Relaxed structures from a DFT study of O3 adsorbed on bare β-Ga2O3(010)

They can include metastable forms and reference structures, such as a clean host or a free molecule. Learned potentials proposed many of the starting structures, and made any amorphous part.

A slab (Ga48O75), relaxed in r2SCAN+rVV10 with the first 40 atoms held:
123
Lattice="11.595 0 0 -2.9132 11.8541 0 0 0 25" pbc="T T F"
O 1.456 0.069 5.014
O 7.253 0.069 5.014
O 1.499 3.641 5.036
O 7.296 3.641 5.036
O 4.134 3.983 5
O 9.931 3.983 5
O -1.263 7.878 5.001
O 4.535 7.878 5.001
O 1.372 8.219 5.035
O 7.17 8.219 5.035
O 1.415 11.791 5.014
O 7.213 11.791 5.014
Ga 1.415 1.8 5.404
Ga 7.213 1.8 5.404
Ga -0.049 4.481 5.366
Ga 5.748 4.481 5.366
Ga 2.92 7.38 5.366
Ga 8.718 7.38 5.366
Ga 1.456 10.06 5.404
Ga 7.253 10.06 5.404
Ga 4.34 0.983 6.488
Ga 10.137 0.983 6.488
Ga 3.006 4.064 6.47
Ga 8.803 4.064 6.47
Ga -0.135 7.796 6.471
Ga 5.663 7.796 6.471
Ga -1.469 10.877 6.488
Ga 4.329 10.877 6.488
O 0.099 5.854 6.574
O 5.896 5.854 6.574
O 2.772 6.006 6.574
O 8.57 6.006 6.574
O 0.068 2.008 6.723
O 5.866 2.008 6.723
O 2.818 2.07 6.684
O 8.616 2.07 6.684
O 0.053 9.79 6.684
O 5.85 9.79 6.684
O 2.803 9.852 6.723
O 8.6 9.852 6.723
O 4.185 4.069 8.046
O 4.483 7.79 8.046
O 4.292 0.019 8.106
O 10.088 0.012 8.088
O 1.559 3.869 8.123
O 7.367 3.879 8.11
O 9.984 4.069 8.057
O -1.315 7.791 8.058
O 1.302 7.981 8.11
O 7.109 7.991 8.123
O -1.42 11.848 8.088
O 4.376 11.841 8.105
Ga 7.129 1.897 8.24
Ga 0.01 4.914 8.191
Ga 5.807 4.909 8.188
Ga 8.659 6.946 8.191
Ga 2.861 6.95 8.188
Ga 1.539 9.963 8.24
Ga 1.334 1.9 8.256
Ga 7.335 9.961 8.256
Ga 3.005 4.024 9.539
Ga 8.798 4.038 9.547
Ga -0.129 7.822 9.548
Ga 5.663 7.836 9.539
Ga 10.123 1.021 9.605
Ga -1.454 10.839 9.605
Ga 4.333 1.012 9.653
O 0.156 1.849 9.748
O 5.937 1.896 9.711
O 2.775 2.047 9.674
O 8.568 2.066 9.664
O 0.026 5.913 9.709
O 2.802 5.926 9.683
O 5.867 5.934 9.683
O 8.643 5.947 9.709
O 0.101 9.793 9.664
O 5.893 9.813 9.674
O 2.732 9.964 9.711
O 8.512 10.011 9.748
Ga 4.335 10.848 9.652
O 4.267 3.998 11.024
O 4.402 7.862 11.024
O 1.531 3.847 11.124
O 7.332 3.909 11.088
O 10.065 3.927 11.079
O -1.397 7.933 11.079
O 1.336 7.951 11.088
O 7.138 8.013 11.124
O 4.289 0.031 11.243
O 9.998 0.1 11.227
O -1.33 11.761 11.227
O 4.38 11.829 11.243
Ga 1.365 1.845 11.344
Ga 7.101 1.909 11.289
Ga 0.013 4.922 11.302
Ga 5.798 4.979 11.294
Ga 2.871 6.882 11.294
Ga 8.656 6.938 11.302
Ga 1.568 9.951 11.29
Ga 7.303 10.015 11.344
Ga 10.176 1.477 12.429
Ga 2.974 4.067 12.377
Ga 8.718 4.139 12.388
Ga -0.05 7.72 12.388
Ga 5.694 7.793 12.377
Ga -1.507 10.383 12.428
Ga 4.418 1.239 12.643
Ga 4.25 10.622 12.643
O 2.886 2.237 12.724
O 5.905 2.191 12.668
O 5.783 9.624 12.723
O 2.765 9.667 12.667
O 0.206 1.942 12.792
O 8.622 2.312 12.765
O 2.869 5.818 12.774
O 8.669 5.879 12.783
O -0.001 5.981 12.783
O 5.8 6.043 12.774
O 0.047 9.548 12.765
O 8.464 9.918 12.793
O 6.914 0.045 14.143
O 1.752 11.817 14.145
O 5.79 0.006 14.859

A slab (Ga48O75), relaxed in r2SCAN+rVV10 with the first 40 atoms held:
123
Lattice="11.595 0 0 -2.9132 11.8541 0 0 0 25" pbc="T T F"
O 1.456 0.069 5.014
O 7.253 0.069 5.014
O 1.499 3.641 5.036
O 7.296 3.641 5.036
O 4.134 3.983 5
O 9.931 3.983 5
O -1.263 7.878 5.001
O 4.535 7.878 5.001
O 1.372 8.219 5.035
O 7.17 8.219 5.035
O 1.415 11.791 5.014
O 7.213 11.791 5.014
Ga 1.415 1.8 5.404
Ga 7.213 1.8 5.404
Ga -0.049 4.481 5.366
Ga 5.748 4.481 5.366
Ga 2.92 7.38 5.366
Ga 8.718 7.38 5.366
Ga 1.456 10.06 5.404
Ga 7.253 10.06 5.404
Ga 4.34 0.983 6.488
Ga 10.137 0.983 6.488
Ga 3.006 4.064 6.47
Ga 8.803 4.064 6.47
Ga -0.135 7.796 6.471
Ga 5.663 7.796 6.471
Ga -1.469 10.877 6.488
Ga 4.329 10.877 6.488
O 0.099 5.854 6.574
O 5.896 5.854 6.574
O 2.772 6.006 6.574
O 8.57 6.006 6.574
O 0.068 2.008 6.723
O 5.866 2.008 6.723
O 2.818 2.07 6.684
O 8.616 2.07 6.684
O 0.053 9.79 6.684
O 5.85 9.79 6.684
O 2.803 9.852 6.723
O 8.6 9.852 6.723
O 4.199 4.079 8.046
O 9.991 4.075 8.045
O 4.485 7.787 8.045
O 4.288 0.024 8.108
O 7.282 0.01 8.085
O 1.575 3.88 8.104
O 7.348 3.875 8.144
O -1.325 7.768 8.051
O 1.301 7.981 8.106
O 7.125 7.979 8.143
O -1.425 11.843 8.107
O 7.185 11.849 8.077
Ga 1.337 1.895 8.232
Ga 0.02 4.912 8.183
Ga 5.81 4.939 8.201
Ga 8.661 6.909 8.21
Ga 2.859 6.958 8.18
Ga 7.114 1.906 8.277
Ga 7.349 9.949 8.271
Ga 1.533 9.968 8.251
Ga 8.825 3.975 9.534
Ga 3.009 4.051 9.521
Ga -0.132 7.824 9.531
Ga 5.656 7.877 9.536
Ga 10.125 1.005 9.58
O 8.598 2.064 9.616
O 0.096 9.785 9.642
O 5.88 9.808 9.627
Ga 4.348 10.862 9.604
Ga 4.298 0.997 9.665
O 0.128 1.906 9.713
O 2.764 2.074 9.661
O 0.015 5.904 9.699
O 8.618 5.873 9.721
O 2.841 5.955 9.689
O 5.865 5.969 9.705
O 2.74 9.985 9.728
Ga -1.432 10.849 9.656
O 5.921 1.84 9.775
O 8.529 10.027 9.768
O 4.252 4.002 11.021
O -1.381 7.868 11.028
O 1.491 3.906 11.08
O 10.03 3.861 11.132
O 4.443 7.946 11.084
O 1.377 7.962 11.078
O 1.539 0.009 11.22
O 10.06 0.103 11.231
Ga 1.357 1.925 11.246
O 7.204 3.794 11.201
O 7.234 8.05 11.164
O 1.285 11.849 11.229
O 4.452 11.817 11.23
Ga -0.046 4.947 11.306
Ga 5.769 4.997 11.3
Ga 2.909 6.92 11.296
Ga 8.691 6.888 11.303
Ga 1.584 9.936 11.332
Ga 7.541 10.021 11.447
Ga 6.867 1.842 11.472
Ga 2.933 4.147 12.343
Ga 10.083 1.534 12.351
Ga 8.628 4.108 12.409
Ga -0.058 7.733 12.352
Ga 5.805 7.777 12.387
Ga 4.357 10.43 12.425
Ga 4.132 1.087 12.725
O 0.131 2.084 12.738
O 2.782 2.342 12.662
O 0.101 9.535 12.669
Ga -1.295 10.713 12.689
O 8.536 2.284 12.841
O 8.658 5.843 12.784
O 2.884 5.872 12.776
O -0.014 6 12.778
O 5.813 6.04 12.784
O 5.925 9.615 12.77
O 2.758 9.874 12.78
O 5.753 1.763 12.923
O 8.684 10.029 12.875
O -0.093 11.85 13.86
O 0.779 0.846 14.381
O 1.972 1.003 14.614

A slab (Ga48O75, net moment 2 μB), relaxed in r2SCAN+rVV10 with the first 40 atoms held:
123
Lattice="11.595 0 0 -2.9132 11.8541 0 0 0 25" pbc="T T F"
O 1.456 0.069 5.014
O 7.253 0.069 5.014
O 1.499 3.641 5.036
O 7.296 3.641 5.036
O 4.134 3.983 5
O 9.931 3.983 5
O -1.263 7.878 5.001
O 4.535 7.878 5.001
O 1.372 8.219 5.035
O 7.17 8.219 5.035
O 1.415 11.791 5.014
O 7.213 11.791 5.014
Ga 1.415 1.8 5.404
Ga 7.213 1.8 5.404
Ga -0.049 4.481 5.366
Ga 5.748 4.481 5.366
Ga 2.92 7.38 5.366
Ga 8.718 7.38 5.366
Ga 1.456 10.06 5.404
Ga 7.253 10.06 5.404
Ga 4.34 0.983 6.488
Ga 10.137 0.983 6.488
Ga 3.006 4.064 6.47
Ga 8.803 4.064 6.47
Ga -0.135 7.796 6.471
Ga 5.663 7.796 6.471
Ga -1.469 10.877 6.488
Ga 4.329 10.877 6.488
O 0.099 5.854 6.574
O 5.896 5.854 6.574
O 2.772 6.006 6.574
O 8.57 6.006 6.574
O 0.068 2.008 6.723
O 5.866 2.008 6.723
O 2.818 2.07 6.684
O 8.616 2.07 6.684
O 0.053 9.79 6.684
O 5.85 9.79 6.684
O 2.803 9.852 6.723
O 8.6 9.852 6.723
O 4.189 4.081 8.048
O 9.984 4.072 8.047
O -1.318 7.779 8.048
O 4.482 7.788 8.048
O 4.296 0.025 8.11
O 7.289 0.001 8.085
O 10.09 0.005 8.085
O 1.567 3.875 8.107
O 7.354 3.877 8.121
O 1.304 7.985 8.107
O 7.112 7.983 8.121
O -1.425 11.835 8.11
Ga 0.013 4.907 8.182
Ga 5.806 4.924 8.192
Ga 8.66 6.935 8.191
Ga 2.858 6.953 8.182
Ga 1.337 1.889 8.257
Ga 7.124 1.903 8.26
Ga 1.534 9.971 8.257
Ga 7.342 9.957 8.26
Ga 2.996 4.035 9.53
Ga 8.803 4.006 9.535
Ga -0.125 7.825 9.53
Ga 5.663 7.854 9.535
Ga 10.124 1.014 9.602
O 8.581 2.064 9.645
O 5.885 9.796 9.645
Ga 4.341 10.846 9.602
Ga 4.31 1.014 9.666
O 0.136 1.889 9.732
O 5.934 1.866 9.739
O 2.77 2.072 9.658
O 0.041 5.912 9.691
O 2.83 5.948 9.691
O 5.855 5.948 9.696
O 8.611 5.912 9.696
O 0.101 9.788 9.658
O 2.735 9.971 9.732
O 8.531 9.993 9.739
Ga -1.439 10.846 9.666
O 4.248 4.006 11.03
O -1.377 7.854 11.031
O 1.513 3.893 11.101
O 7.28 3.855 11.128
O 10.031 3.959 11.082
O 4.434 7.901 11.082
O 1.358 7.966 11.101
O 7.185 8.005 11.128
O 4.237 0.032 11.241
O 10.032 0.064 11.224
O -1.367 11.828 11.241
O 4.433 11.796 11.224
Ga 1.319 1.885 11.342
Ga -0.014 4.941 11.287
Ga 5.785 4.958 11.278
Ga 2.885 6.918 11.287
Ga 8.681 6.902 11.278
Ga 1.551 9.974 11.342
Ga 6.985 1.863 11.38
Ga 7.479 9.997 11.379
Ga 10.133 1.445 12.423
Ga 2.943 4.085 12.365
Ga 8.682 4.095 12.386
Ga -0.073 7.775 12.366
Ga 5.783 7.765 12.386
Ga 4.332 10.415 12.423
Ga 4.27 1.177 12.715
O 2.805 2.285 12.703
O 0.065 9.575 12.703
Ga -1.4 10.682 12.714
O 5.842 1.972 12.788
O 0.121 2.05 12.755
O 8.576 2.273 12.769
O 2.873 5.845 12.777
O 8.649 5.852 12.783
O -0.003 6.014 12.777
O 5.817 6.008 12.783
O 5.89 9.587 12.769
O 2.75 9.809 12.755
O 8.622 9.889 12.788
O 4.035 0.027 14.266
O -1.162 11.833 14.264
O 2.892 0.001 14.973

A slab (Ga48O75, net moment 0.5 μB), relaxed in r2SCAN+rVV10 with the first 40 atoms held:
123
Lattice="11.595 0 0 -2.9132 11.8541 0 0 0 25" pbc="T T F"
O 1.456 0.069 5.014
O 7.253 0.069 5.014
O 1.499 3.641 5.036
O 7.296 3.641 5.036
O 4.134 3.983 5
O 9.931 3.983 5
O -1.263 7.878 5.001
O 4.535 7.878 5.001
O 1.372 8.219 5.035
O 7.17 8.219 5.035
O 1.415 11.791 5.014
O 7.213 11.791 5.014
Ga 1.415 1.8 5.404
Ga 7.213 1.8 5.404
Ga -0.049 4.481 5.366
Ga 5.748 4.481 5.366
Ga 2.92 7.38 5.366
Ga 8.718 7.38 5.366
Ga 1.456 10.06 5.404
Ga 7.253 10.06 5.404
Ga 4.34 0.983 6.488
Ga 10.137 0.983 6.488
Ga 3.006 4.064 6.47
Ga 8.803 4.064 6.47
Ga -0.135 7.796 6.471
Ga 5.663 7.796 6.471
Ga -1.469 10.877 6.488
Ga 4.329 10.877 6.488
O 0.099 5.854 6.574
O 5.896 5.854 6.574
O 2.772 6.006 6.574
O 8.57 6.006 6.574
O 0.068 2.008 6.723
O 5.866 2.008 6.723
O 2.818 2.07 6.684
O 8.616 2.07 6.684
O 0.053 9.79 6.684
O 5.85 9.79 6.684
O 2.803 9.852 6.723
O 8.6 9.852 6.723
O 4.199 4.088 8.046
O 9.993 4.082 8.034
O -1.328 7.77 8.047
O 4.475 7.779 8.035
O 4.294 0.025 8.11
O 7.28 0.009 8.084
O 1.574 3.88 8.098
O 7.346 3.876 8.141
O 1.297 7.979 8.097
O 7.121 7.982 8.139
O -1.425 11.837 8.108
O 7.187 11.851 8.083
Ga 0.023 4.91 8.178
Ga 5.81 4.94 8.201
Ga 8.656 6.917 8.203
Ga 2.849 6.952 8.178
Ga 1.337 1.89 8.255
Ga 7.114 1.904 8.289
Ga 1.532 9.97 8.255
Ga 7.351 9.955 8.286
Ga 3.004 4.037 9.52
Ga 8.83 3.979 9.518
Ga -0.133 7.824 9.522
Ga 5.641 7.879 9.518
Ga 10.123 1.006 9.599
O 2.771 2.084 9.644
O 8.602 2.071 9.604
O 0.097 9.775 9.636
O 5.866 9.791 9.608
Ga 4.343 10.856 9.602
Ga 4.291 1.003 9.674
O 0.125 1.905 9.724
O 0.024 5.909 9.689
O 8.598 5.88 9.709
O 2.844 5.951 9.688
O 5.872 5.976 9.706
O 2.745 9.959 9.722
Ga -1.423 10.854 9.669
O 5.921 1.843 9.782
O 8.543 10.012 9.777
O 4.249 4.024 11.025
O -1.377 7.837 11.03
O 1.49 3.913 11.081
O 10.006 3.933 11.095
O 1.377 7.947 11.076
O 4.462 7.921 11.088
O 1.558 0.014 11.219
O 10.029 0.057 11.224
O 7.191 3.788 11.219
O 7.267 8.064 11.208
O 1.306 11.843 11.226
O 4.435 11.807 11.228
Ga 1.289 1.918 11.331
Ga -0.043 4.94 11.284
Ga 5.774 4.99 11.288
Ga 2.913 6.925 11.281
Ga 8.692 6.871 11.29
Ga 1.589 9.942 11.333
Ga 6.841 1.824 11.498
Ga 7.607 10.033 11.484
Ga 2.929 4.117 12.342
Ga -0.054 7.751 12.346
Ga 10.101 1.431 12.427
Ga 8.643 4.056 12.391
Ga 5.819 7.803 12.389
Ga 4.365 10.433 12.432
O 0.104 9.542 12.638
O 2.772 2.334 12.657
Ga 4.094 1.047 12.767
O 0.099 2.021 12.771
O 8.533 2.237 12.803
O 8.637 5.814 12.787
O 2.887 5.866 12.776
O -0.014 6 12.778
O 5.824 6.045 12.787
O 5.934 9.623 12.794
O 2.784 9.81 12.759
Ga -1.243 10.795 12.754
O 5.724 1.74 12.936
O 8.727 10.101 12.923
O -0.009 11.808 13.871
O 2.117 1.01 14.944
O 1.044 0.58 15.27
